Relaxed structures from a DFT study of an In dangling bond (backed by two P and one O) near the interface of Al2O3 on In-terminated InP(001)

They can include metastable forms and reference structures, such as a clean host or a free molecule. Learned potentials proposed many of the starting structures, and made any amorphous part.

A reaction's end (Al58H3In56O98P48, net moment 1 μB), relaxed in r2SCAN:
263
Lattice="11.8136 0 0 0 11.8136 0 0.3338 0.4991 31.6408" pbc="T T T"
In 2.532 3.188 0.039
H 4.433 1.512 0.069
O 7.772 10.925 0.13
In 0.405 0.041 0.171
In 8.976 3.033 0.211
In 11.452 6.271 0.151
In 5.781 0.318 0.274
In 8.81 9.28 0.833
In 2.97 9.09 1.006
P 7.461 1.684 1.724
P 10.276 4.649 1.733
P 4.829 4.854 1.714
P 1.547 1.695 1.808
P 1.38 7.376 1.789
P 7.331 7.473 1.801
P 10.607 10.697 1.885
P 4.63 10.598 2.013
In 8.979 0.277 3.225
In 6.082 3.202 3.219
In 11.817 3.186 3.19
In 3.04 6.05 3.215
In 3.061 0.28 3.332
In 8.871 6.096 3.289
In 0.085 9.054 3.303
In 5.972 8.977 3.386
P 4.575 1.759 4.735
P 1.56 4.585 4.692
P 10.397 7.571 4.739
P 7.523 10.537 4.706
P 10.401 1.741 4.763
P 7.453 4.645 4.818
P 4.435 7.535 4.788
P 1.579 10.554 4.757
In 0.07 0.223 6.194
In 6.02 0.205 6.177
In 3.042 3.158 6.215
In 0.103 6.104 6.18
In 8.955 9.076 6.222
In 8.944 3.176 6.267
In 5.958 6.106 6.261
In 3.018 9.086 6.252
P 1.557 1.686 7.685
P 7.46 1.678 7.708
P 4.484 4.633 7.721
P 10.44 4.66 7.703
P 1.539 7.594 7.697
P 7.454 7.613 7.693
P 4.529 10.564 7.684
P 10.419 10.559 7.691
In 3.034 0.215 9.162
In 8.944 0.209 9.177
In 5.981 3.163 9.175
In 11.901 3.163 9.171
In 3.018 6.124 9.173
In 8.947 6.142 9.157
In 5.982 9.085 9.176
In 11.875 9.074 9.168
P 4.495 1.701 10.648
P 7.465 4.666 10.628
P 4.513 7.584 10.643
P 1.529 10.565 10.635
P 10.424 1.687 10.652
P 1.529 4.673 10.65
P 10.414 7.599 10.661
P 7.462 10.552 10.654
In 6.005 0.25 12.11
In 3.009 3.195 12.096
In 8.954 3.202 12.093
In 6.007 6.131 12.14
In 2.985 9.046 12.064
In 8.926 9.064 12.125
In 11.878 0.208 12.16
In 11.876 6.125 12.163
P 4.48 10.529 13.472
P 1.514 1.77 13.589
P 7.478 1.76 13.569
P 4.499 4.646 13.584
P 10.409 4.633 13.64
P 1.53 7.63 13.629
P 7.508 7.573 13.646
P 10.363 10.541 13.623
In 3.046 0.234 14.901
In 3.015 6.109 15.047
In 6.001 9.158 14.967
In 8.928 0.289 15.068
In 5.956 3.168 15.072
In 11.778 9.019 15.125
In 11.851 3.178 15.179
In 8.961 6.065 15.177
P 4.639 1.466 16.445
P 4.615 7.579 16.441
P 1.422 10.735 16.365
P 7.286 10.762 16.462
P 7.434 4.567 16.642
P 1.568 4.696 16.587
P 10.411 1.637 16.664
P 10.495 7.443 16.744
In 2.975 9.113 17.451
In 8.821 9.118 17.545
In 3.035 2.923 17.645
In 6.325 6.428 17.96
In 0.331 0.409 18.185
In 8.842 2.98 18.17
In 6.028 0.343 18.45
O 1.479 7.954 18.352
In 0.474 6.16 18.454
O 7.29 8.11 18.597
O 1.489 2.024 18.774
O 7.757 1.399 19.137
O 4.413 3.316 19.145
H 9.604 4.059 19.287
O 2.639 10.154 19.3
O 8.587 10.248 19.356
O 4.282 0.678 19.742
O 3.322 5.986 19.661
Al 1.275 9 19.737
O 5.593 10.243 19.793
O 0.658 4.594 19.903
Al 7.104 9.299 19.911
Al 4.549 4.823 19.987
O 6.026 5.825 19.961
O 11.376 9.341 19.974
O 11.507 11.786 20.108
Al 1.074 2.913 20.227
Al 10.061 10.664 20.321
Al 3.937 10.844 20.313
O 11.691 6.948 20.622
Al 4.333 2.229 20.729
Al 7.913 1.416 20.947
O 11.357 2.469 20.989
O 6.202 2.174 21.11
Al 3.028 6.803 21.137
O 2.218 8.327 21.091
O 2.546 2.926 21.217
O 9.479 0.454 21.331
Al 0.389 5.493 21.39
O 7.106 8.237 21.375
Al 6.146 6.717 21.532
Al 10.916 8.339 21.489
O 4.699 4.014 21.576
O 9.522 9.554 21.606
O 8.476 3.061 21.685
Al 11.316 0.806 21.8
O 3.135 10.642 21.979
Al 10.202 3.259 22.117
Al 6.638 3.674 22.113
O 2.054 5.643 22.129
O 4.482 6.904 22.131
O 7.245 11.945 22.119
O 4.219 1.17 22.323
O 10.864 4.887 22.391
O 1.185 0.901 22.536
O 6.859 5.438 22.543
Al 3.008 4.067 22.58
O 9.806 7.387 22.619
Al 2.108 9.252 22.62
Al 8.415 8.571 22.672
O 0.287 9.062 22.669
Al 5.894 1.065 22.79
Al 8.889 11.515 23.004
Al 2.8 12.132 22.976
O 10.784 11.47 23.219
O 10.907 2.287 23.426
O 6.429 2.673 23.56
Al 10.18 6.021 23.637
O 1.544 3.72 23.751
O 2.828 8.098 23.784
Al 0.972 2.034 23.944
O 4.084 4.735 23.866
O 8.479 9.983 23.856
Al 3.759 6.555 23.966
O 7.546 7.705 24.008
Al 11.714 10.224 23.977
O 8.733 1.108 24.153
Al 7.157 6.018 24.239
O 1.731 10.331 24.234
O 8.864 5.193 24.434
O 2.724 1.233 24.519
O 6.055 0.428 24.555
O 11.654 6.36 24.584
Al 7.229 1.736 24.802
Al 1.115 5.1 24.859
O 5.255 6.836 24.853
Al 10.209 1.63 25.078
Al 2.347 8.971 25.252
Al 8.109 8.955 25.284
O 11.997 1.425 25.402
Al 4.978 4.546 25.376
O 6.716 4.759 25.408
O 2.551 5.948 25.382
O 10.937 9.568 25.413
O 6.298 9.559 25.565
O 9.379 7.595 25.744
Al 8.443 4.131 25.886
Al 11.304 7.769 25.863
Al 3.635 1.394 26.026
O 10.136 3.309 25.955
Al 6.008 11.234 26.021
O 4.574 2.946 26.116
Al 5.356 8.156 26.053
O 7.746 2.504 26.242
O 0.979 4.276 26.439
O 1.188 8.315 26.381
O 3.677 8.741 26.367
O 9.683 0.472 26.487
O 4.497 11.809 26.717
O 8.532 9.729 26.892
Al 10.208 10.523 26.889
Al 0.693 0.971 26.982
O 4.463 5.315 26.999
Al 2.571 5.088 27.129
Al 11.345 3.587 27.214
O 11.038 6.556 27.19
Al 9.271 6.656 27.232
O 6.527 7.438 27.228
O 12.017 11.171 27.238
O 2.332 1.447 27.27
O 6.87 12.094 27.343
O 8.613 5.047 27.429
Al 8.363 1.272 27.575
Al 2.549 8.075 27.753
Al 4.785 3.638 27.877
O 11.524 2.005 28.068
O 1.871 6.413 28.107
O 3.037 3.785 28.329
Al 5.527 6.313 28.257
Al 7.612 8.877 28.253
O 10.751 9.456 28.436
O 4.114 7.519 28.537
Al 5.325 12.153 28.487
O 4.836 2.075 28.639
O 6.144 4.611 28.63
Al 12.024 6.144 28.552
O 6.023 9.668 28.572
O 8.563 2.659 28.739
O 8.795 7.491 28.657
O 11.565 4.445 28.781
Al 0.372 10.37 28.774
Al 3.022 1.914 28.878
Al 7.879 4.238 28.896
O 1.953 9.513 28.862
O 9.163 12.094 29.025
O 3.6 11.946 29.289
Al 10.594 1.214 29.408
Al 5.129 8.551 29.552
Al 9.965 8.412 29.683
O 11.427 7.143 29.795
O 8.406 9.554 29.791
O 6.098 7.096 29.917
O 11.794 11.744 29.896
O 6.386 12.002 29.933
Al 2.976 10.507 29.974
Al 7.973 11.233 30.032
Al 0.435 3.497 30.129
O 1.823 2.315 30.189
O 8.157 4.82 30.599
O 10.864 2.453 30.722
O 4.139 9.381 30.693
H 4.159 4.63 31.057
O 1.04 4.761 31.181
O 10.298 8.439 31.441
O 2.096 10.836 31.455
In 6.915 6.268 31.594

A reaction's end (Al58H3In56O98P48, net moment 1 μB), relaxed in r2SCAN:
263
Lattice="11.8136 0 0 0 11.8136 0 0.3338 0.4991 31.6408" pbc="T T T"
In 0.425 0.131 0.019
O 7.928 10.839 0.068
In 9.047 3.083 0.21
In 11.417 6.349 0.193
In 6.114 11.816 0.441
In 2.421 3.566 0.622
In 2.915 9.099 0.986
In 8.882 9.218 0.964
P 4.452 4.82 1.481
P 7.419 1.785 1.706
P 10.261 4.697 1.774
P 1.314 7.442 1.847
P 7.207 7.555 1.809
P 1.395 1.652 1.876
P 10.613 10.79 1.872
P 4.519 10.671 2.03
In 5.842 3.302 3.085
In 8.933 0.314 3.228
In 2.978 6.062 3.235
In 11.737 3.224 3.292
In 8.754 6.161 3.263
In 11.827 9.132 3.334
In 2.958 0.342 3.407
In 5.952 9.064 3.42
P 4.504 1.827 4.739
P 7.311 4.658 4.724
P 10.313 7.614 4.732
P 7.461 10.636 4.749
P 10.305 1.772 4.806
P 1.48 4.647 4.753
P 4.369 7.598 4.768
P 1.521 10.581 4.81
In 5.953 0.287 6.204
In 11.818 0.265 6.228
In 2.974 3.215 6.243
In 8.81 3.239 6.241
In 5.892 6.151 6.226
In 11.818 6.163 6.205
In 8.888 9.121 6.225
In 2.968 9.104 6.282
P 1.499 1.728 7.704
P 7.39 1.74 7.739
P 4.438 4.686 7.725
P 10.336 4.695 7.694
P 1.471 7.627 7.718
P 7.388 7.644 7.682
P 4.472 10.611 7.692
P 10.356 10.591 7.708
In 2.979 0.252 9.176
In 8.887 0.254 9.184
In 5.92 3.224 9.201
In 11.823 3.21 9.163
In 2.963 6.162 9.183
In 8.878 6.185 9.165
In 5.931 9.123 9.173
In 11.821 9.116 9.186
P 1.473 4.701 10.648
P 4.468 7.618 10.647
P 4.445 1.737 10.659
P 10.376 1.722 10.659
P 7.417 4.709 10.652
P 10.363 7.629 10.668
P 1.482 10.599 10.65
P 7.416 10.582 10.655
In 5.964 0.283 12.113
In 2.957 3.229 12.1
In 8.914 3.237 12.102
In 2.946 9.079 12.072
In 8.885 9.1 12.131
In 11.834 0.245 12.168
In 5.961 6.173 12.155
In 11.833 6.157 12.166
P 4.449 10.555 13.478
P 1.48 1.795 13.599
P 7.448 1.783 13.573
P 4.46 4.671 13.586
P 10.381 4.657 13.649
P 1.499 7.653 13.631
P 10.329 10.568 13.63
P 7.479 7.602 13.656
In 3.018 0.262 14.906
In 5.976 9.189 14.972
In 8.905 0.321 15.078
In 5.927 3.193 15.07
In 2.986 6.134 15.052
In 11.753 9.043 15.125
In 11.828 3.204 15.189
In 8.935 6.088 15.182
P 4.632 1.476 16.442
P 4.603 7.596 16.437
P 1.403 10.75 16.369
P 7.276 10.777 16.472
P 7.413 4.58 16.643
P 1.558 4.709 16.596
P 10.399 1.657 16.674
P 10.485 7.456 16.745
In 2.966 9.129 17.44
In 8.817 9.13 17.543
In 3.042 2.94 17.645
In 6.311 6.444 17.96
In 0.324 0.424 18.19
In 8.831 3.001 18.177
O 1.49 7.951 18.352
In 6.038 0.349 18.451
In 0.465 6.168 18.461
O 7.29 8.117 18.597
O 1.507 2.023 18.771
O 7.774 1.397 19.14
O 4.434 3.303 19.146
H 9.591 4.089 19.288
O 2.658 10.149 19.303
O 8.61 10.242 19.366
O 4.3 0.668 19.744
O 3.365 5.978 19.66
Al 1.3 8.994 19.741
O 5.614 10.237 19.808
O 0.694 4.591 19.902
Al 7.123 9.296 19.92
Al 4.584 4.808 19.988
O 6.059 5.813 19.961
O 11.401 9.332 19.981
O 11.533 11.776 20.116
Al 1.102 2.909 20.226
Al 10.088 10.655 20.328
Al 3.961 10.832 20.315
O 11.715 6.937 20.623
Al 4.353 2.215 20.732
Al 7.939 1.401 20.95
O 11.381 2.46 20.974
O 6.225 2.156 21.116
Al 3.066 6.791 21.137
O 2.247 8.311 21.089
O 2.573 2.915 21.218
O 9.505 0.442 21.338
Al 0.426 5.484 21.39
O 7.138 8.225 21.379
Al 6.178 6.705 21.53
Al 10.945 8.331 21.492
O 4.729 4 21.577
O 9.551 9.548 21.615
O 8.503 3.048 21.685
Al 11.345 0.804 21.813
O 3.17 10.62 21.982
Al 10.232 3.249 22.107
Al 6.665 3.657 22.113
O 2.091 5.631 22.13
O 4.517 6.891 22.137
O 7.27 11.928 22.124
O 4.243 1.15 22.327
O 10.902 4.872 22.387
O 1.224 0.882 22.537
O 6.888 5.422 22.54
Al 3.044 4.054 22.581
O 9.841 7.376 22.622
Al 2.141 9.232 22.619
Al 8.447 8.557 22.675
O 0.321 9.05 22.669
Al 5.919 1.048 22.793
Al 8.916 11.498 23.004
Al 2.833 12.101 22.988
O 10.811 11.458 23.232
O 10.953 2.257 23.399
O 6.452 2.657 23.562
Al 10.225 6.009 23.634
O 1.588 3.704 23.756
O 2.861 8.079 23.785
Al 1.024 2.016 23.944
O 4.123 4.716 23.871
O 8.505 9.967 23.861
Al 3.797 6.538 23.972
O 7.579 7.685 24.01
Al 11.749 10.21 23.979
O 8.764 1.111 24.136
Al 7.196 5.996 24.233
O 1.77 10.321 24.228
O 8.902 5.165 24.401
O 2.768 1.211 24.529
O 6.089 0.412 24.57
O 11.703 6.334 24.582
Al 7.261 1.723 24.797
Al 1.168 5.08 24.871
O 5.29 6.812 24.866
Al 10.266 1.596 25.047
Al 2.383 8.962 25.249
Al 8.144 8.93 25.284
O 12.047 1.393 25.388
Al 5.019 4.527 25.382
O 6.762 4.729 25.398
O 2.605 5.929 25.399
O 10.977 9.533 25.406
O 6.327 9.543 25.573
O 9.431 7.555 25.728
Al 8.505 4.093 25.837
O 10.195 3.283 25.913
Al 11.355 7.741 25.858
Al 3.664 1.373 26.046
Al 6.031 11.215 26.035
O 4.613 2.923 26.132
Al 5.384 8.14 26.059
O 7.786 2.474 26.251
O 9.72 0.418 26.432
O 1.035 4.257 26.449
O 1.232 8.29 26.373
O 3.713 8.744 26.362
O 4.529 11.794 26.743
O 8.566 9.689 26.888
Al 10.25 10.482 26.883
Al 0.725 0.957 26.985
O 4.521 5.286 27.02
Al 11.384 3.586 27.212
Al 2.618 5.074 27.156
O 11.099 6.526 27.191
Al 9.333 6.616 27.214
O 6.576 7.426 27.219
O 12.052 11.149 27.218
O 2.368 1.436 27.296
O 8.708 4.991 27.375
O 6.897 12.062 27.376
Al 8.428 1.189 27.515
Al 2.584 8.069 27.749
Al 4.845 3.606 27.879
O 11.545 2.002 28.026
O 1.916 6.406 28.124
Al 7.629 8.811 28.235
Al 5.604 6.277 28.257
O 3.101 3.777 28.374
O 10.786 9.431 28.433
O 4.16 7.506 28.512
Al 5.361 12.12 28.529
O 6.264 4.536 28.584
Al 12.07 6.137 28.575
O 8.838 7.437 28.633
O 6.056 9.655 28.605
O 4.884 2.055 28.678
O 8.837 2.572 28.674
Al 8.024 4.137 28.816
O 11.67 4.424 28.801
O 1.967 9.515 28.846
Al 0.375 10.393 28.781
Al 3.045 1.911 28.918
O 9.182 12.015 28.96
Al 10.495 1.337 29.345
O 3.657 11.931 29.323
Al 5.16 8.51 29.568
Al 9.976 8.389 29.671
O 11.446 7.125 29.814
O 8.421 9.48 29.756
O 11.734 11.793 29.839
O 6.137 7.048 29.889
Al 2.998 10.484 29.957
Al 8.023 11.154 29.966
O 6.435 12 30.009
O 1.845 2.247 30.224
Al 0.559 3.492 30.16
O 8.365 4.731 30.445
O 10.927 2.482 30.733
H 5.172 2.566 30.741
O 4.144 9.347 30.7
O 1.133 4.806 31.206
O 10.301 8.441 31.439
O 2.069 10.842 31.402
H 5.19 2.825 31.451
In 7.024 6.14 31.538

A reaction's end (Al58H3In56O98P48, net moment 1 μB), relaxed in r2SCAN:
263
Lattice="11.8136 0 0 0 11.8136 0 0.3338 0.4991 31.6408" pbc="T T T"
In 2.667 3.489 0.027
In 6.476 5.748 0.001
In 0.5 0.139 0.111
In 11.451 6.289 0.145
O 7.935 10.852 0.096
In 8.967 3.059 0.174
In 6.11 11.814 0.478
In 8.946 9.243 0.94
In 2.936 9.077 1.006
P 4.599 4.698 1.528
P 10.268 4.652 1.725
P 7.459 1.74 1.755
P 1.608 1.772 1.758
P 1.365 7.373 1.823
P 7.33 7.507 1.782
P 10.677 10.773 1.892
P 4.55 10.628 2.056
In 0.036 3.194 3.166
In 5.953 3.267 3.175
In 3.105 6.035 3.181
In 9.013 0.303 3.252
In 8.845 6.099 3.279
In 0.087 9.082 3.321
In 2.977 0.364 3.366
In 5.985 8.991 3.39
P 4.556 1.78 4.749
P 1.568 4.62 4.676
P 10.379 7.582 4.726
P 7.52 10.569 4.703
P 10.415 1.784 4.769
P 7.408 4.642 4.781
P 4.428 7.565 4.778
P 1.578 10.566 4.784
In 6.013 0.229 6.181
In 11.873 0.244 6.205
In 3.02 3.191 6.219
In 0.1 6.122 6.164
In 5.95 6.126 6.246
In 8.945 9.087 6.216
In 8.92 3.206 6.251
In 3.025 9.099 6.266
P 1.548 1.707 7.692
P 7.455 1.701 7.708
P 4.477 4.657 7.718
P 10.427 4.681 7.69
P 1.53 7.608 7.696
P 7.444 7.627 7.689
P 4.527 10.586 7.693
P 10.406 10.573 7.691
In 3.026 0.234 9.167
In 8.934 0.226 9.178
In 5.97 3.184 9.173
In 11.882 3.184 9.167
In 3.007 6.14 9.175
In 8.94 6.158 9.154
In 5.977 9.098 9.178
In 11.866 9.089 9.166
P 7.458 4.682 10.628
P 4.504 7.597 10.646
P 1.52 10.579 10.635
P 4.488 1.719 10.651
P 10.414 1.702 10.653
P 1.517 4.686 10.65
P 10.406 7.613 10.662
P 7.455 10.566 10.656
In 5.996 0.263 12.111
In 2.997 3.209 12.098
In 8.943 3.215 12.095
In 5.997 6.143 12.142
In 2.975 9.058 12.066
In 8.918 9.077 12.128
In 11.868 0.221 12.16
In 11.866 6.138 12.164
P 4.471 10.54 13.475
P 1.505 1.78 13.593
P 7.47 1.77 13.573
P 10.401 4.643 13.643
P 4.49 4.656 13.587
P 1.522 7.64 13.632
P 7.5 7.583 13.649
P 10.355 10.552 13.626
In 3.036 0.243 14.904
In 5.991 9.167 14.969
In 8.918 0.297 15.072
In 5.946 3.176 15.076
In 3.006 6.117 15.051
In 11.769 9.027 15.128
In 11.841 3.186 15.183
In 8.952 6.073 15.18
P 4.631 1.471 16.45
P 4.608 7.585 16.445
P 1.414 10.74 16.37
P 7.278 10.767 16.467
P 7.426 4.571 16.646
P 1.562 4.699 16.593
P 10.401 1.643 16.67
P 10.488 7.448 16.748
In 2.967 9.117 17.454
In 8.812 9.119 17.547
In 3.028 2.926 17.653
In 6.314 6.428 17.966
In 0.321 0.413 18.189
In 8.83 2.981 18.179
O 1.474 7.953 18.355
In 6.019 0.344 18.456
In 0.468 6.159 18.461
O 7.283 8.108 18.601
O 1.484 2.023 18.781
O 7.746 1.4 19.148
O 4.407 3.309 19.156
H 9.588 4.058 19.301
O 2.633 10.153 19.307
O 8.581 10.247 19.361
O 3.316 5.977 19.668
Al 1.27 8.998 19.741
O 4.277 0.674 19.755
O 5.588 10.239 19.801
O 0.653 4.59 19.911
Al 7.098 9.296 19.916
Al 4.544 4.817 19.996
O 6.02 5.821 19.968
O 11.371 9.337 19.979
O 11.5 11.783 20.113
Al 1.07 2.91 20.235
Al 10.055 10.66 20.326
Al 3.933 10.838 20.321
O 11.684 6.942 20.627
Al 4.326 2.222 20.742
Al 7.902 1.414 20.959
O 11.353 2.464 20.998
O 6.192 2.17 21.125
Al 3.021 6.795 21.144
O 2.213 8.32 21.094
O 2.542 2.92 21.226
O 9.47 0.45 21.336
Al 0.38 5.488 21.397
O 7.099 8.233 21.381
Al 6.139 6.713 21.538
Al 10.91 8.334 21.492
O 4.692 4.011 21.587
O 9.517 9.549 21.609
O 8.468 3.057 21.699
Al 11.314 0.8 21.805
O 3.132 10.634 21.986
Al 10.196 3.253 22.125
Al 6.629 3.67 22.125
O 2.047 5.637 22.138
O 4.475 6.895 22.139
O 7.237 11.944 22.138
O 4.211 1.161 22.342
O 10.854 4.882 22.398
O 1.184 0.894 22.548
Al 3.004 4.061 22.589
O 6.85 5.435 22.554
O 9.799 7.382 22.623
Al 2.104 9.244 22.622
Al 8.41 8.568 22.676
O 0.284 9.056 22.672
Al 5.885 1.058 22.814
Al 8.885 11.514 23.008
Al 2.795 12.116 22.996
O 10.78 11.466 23.219
O 10.907 2.287 23.436
O 6.417 2.67 23.575
Al 10.169 6.018 23.643
O 1.544 3.713 23.759
O 2.823 8.093 23.788
O 4.081 4.726 23.882
O 8.476 9.982 23.857
Al 0.967 2.029 23.952
Al 3.754 6.549 23.977
O 7.541 7.706 24.017
Al 11.711 10.22 23.976
O 8.736 1.113 24.151
O 1.729 10.33 24.233
Al 7.139 6.021 24.251
O 8.852 5.194 24.446
O 2.726 1.216 24.542
O 6.062 0.429 24.596
O 11.649 6.356 24.583
Al 7.237 1.736 24.805
Al 1.109 5.096 24.861
O 5.254 6.845 24.853
Al 10.207 1.629 25.088
Al 2.34 8.968 25.253
Al 8.106 8.958 25.285
O 11.995 1.421 25.409
Al 4.971 4.517 25.39
O 6.704 4.755 25.419
O 2.542 5.949 25.384
O 10.934 9.565 25.41
O 6.295 9.571 25.581
O 9.379 7.594 25.746
Al 8.434 4.128 25.895
Al 11.301 7.765 25.864
O 10.129 3.31 25.964
Al 5.348 8.166 26.047
Al 3.634 1.373 26.053
O 4.568 2.93 26.149
Al 6.02 11.242 26.075
O 7.741 2.498 26.251
O 0.979 4.268 26.441
O 1.182 8.312 26.384
O 3.67 8.743 26.369
O 9.667 0.468 26.486
O 4.508 11.812 26.767
O 8.523 9.731 26.889
Al 10.205 10.52 26.884
Al 0.692 0.966 26.989
O 4.447 5.307 27.002
Al 2.561 5.084 27.133
Al 11.345 3.58 27.221
O 11.039 6.534 27.18
Al 9.275 6.645 27.227
O 6.506 7.454 27.238
O 12.014 11.165 27.236
O 2.332 1.433 27.295
O 8.596 5.047 27.433
O 6.874 12.094 27.427
Al 8.367 1.292 27.593
Al 2.541 8.074 27.754
Al 4.769 3.634 27.898
O 11.498 1.991 28.051
O 1.867 6.411 28.11
Al 7.598 8.861 28.243
Al 5.509 6.321 28.263
O 3.022 3.784 28.354
O 10.75 9.446 28.422
O 4.102 7.526 28.546
O 6.118 4.623 28.645
Al 12.02 6.133 28.553
O 8.789 7.478 28.645
O 6.018 9.691 28.595
Al 5.335 12.151 28.562
O 4.832 2.082 28.699
O 8.506 2.675 28.763
O 11.58 4.431 28.789
Al 0.366 10.362 28.773
Al 2.997 1.914 28.914
Al 7.855 4.265 28.912
O 1.953 9.514 28.862
O 9.184 12.119 29.028
O 3.618 11.948 29.34
Al 10.63 1.209 29.423
Al 5.126 8.554 29.56
Al 9.956 8.406 29.669
O 11.405 7.13 29.783
O 8.409 9.538 29.751
O 6.093 7.104 29.921
O 11.794 11.724 29.902
Al 2.972 10.497 29.982
Al 8.018 11.209 29.992
O 6.408 12.005 30.048
O 1.736 2.237 30.163
Al 0.464 3.508 30.154
H 5.743 2.711 30.604
O 8.125 4.851 30.611
O 10.863 2.472 30.723
O 4.137 9.375 30.71
O 1.068 4.822 31.16
H 5.942 3.015 31.261
O 10.338 8.459 31.42
O 2.088 10.832 31.455
